Relaxed point defects in Mg2Cd2TeSe3 (C2)

Each is one defect in a periodic cell, named by the atoms that it adds and removes. Nearby atoms may have rearranged, and its site needn't be the most stable one. Unless it was free, the lattice is the bulk crystal's, which may come from another functional.

One interstitial Se atom (Cd16Mg16Se25Te8), relaxed in r2SCAN+rVV10 with the lattice free:
65
Lattice="-5.5215 0.0048 11.1063 19.2089 0.0261 -11.1438 13.8314 12.2453 -27.7465" pbc="T T T"
Mg 29.473 12.209 -35.582
Cd 25.491 12.139 -34.053
Te 30.234 10.74 -33.362
Se 26.123 10.643 -31.923
Mg 26.787 12.254 -30.021
Cd 22.803 12.093 -28.56
Te 27.511 10.732 -27.827
Cd 25.39 9.052 -27.141
Cd 18.601 12.023 -27.116
Se 23.365 10.63 -26.393
Mg 21.388 9.245 -25.532
Se 26.089 7.553 -25.074
Se 19.277 10.583 -24.987
Mg 17.158 9.28 -24.367
Se 22.023 7.593 -23.668
Se 15.16 10.722 -23.668
Te 17.897 7.666 -22.241
Cd 22.633 9.036 -21.498
Cd 15.792 12.11 -21.49
Mg 18.617 9.189 -20.048
Mg 11.715 12.168 -19.96
Se 16.522 10.552 -19.474
Mg 21.287 6.115 -18.891
Mg 14.434 9.134 -18.943
Se 19.272 7.559 -18.163
Se 12.44 10.538 -18.12
Cd 17.213 5.957 -17.502
Cd 10.393 8.994 -17.412
Te 15.225 7.755 -16.654
Te 21.911 4.613 -16.644
Cd 19.781 2.927 -15.965
Cd 13.079 6.291 -15.477
Se 17.77 4.541 -15.309
Se 10.899 7.679 -15.129
Mg 8.962 6.12 -14.418
Se 20.56 1.386 -13.952
Se 13.748 4.437 -13.777
Mg 18.469 6.177 -13.446
Se 9.643 4.503 -12.553
Cd 7.629 9.093 -11.923
Cd 14.519 5.994 -11.762
Te 19.199 4.654 -11.283
Cd 17.144 2.939 -10.47
Cd 10.256 5.992 -10.418
Se 8.236 7.616 -9.809
Se 15.119 4.493 -9.664
Mg 13.106 3.045 -8.963
Mg 6.279 6.102 -8.972
Se 17.72 1.293 -8.454
Se 11.018 4.409 -8.432
Se 4.172 7.448 -8.335
Mg 8.87 3.053 -7.87
Se 6.297 3.651 -7.721
Se 13.705 1.46 -7.023
Se 7.738 5.388 -6.855
Cd 4.498 2.574 -6.11
Te 9.541 1.585 -5.606
Se 5.429 1.356 -3.997
Mg 10.288 3.088 -3.403
Mg 6.107 3.066 -2.179
Se 10.975 1.47 -1.515
Cd 2.089 2.893 -0.763
Te 6.867 1.499 -0.035
Se 2.777 1.378 1.313
Mg 0.717 0.046 2.13
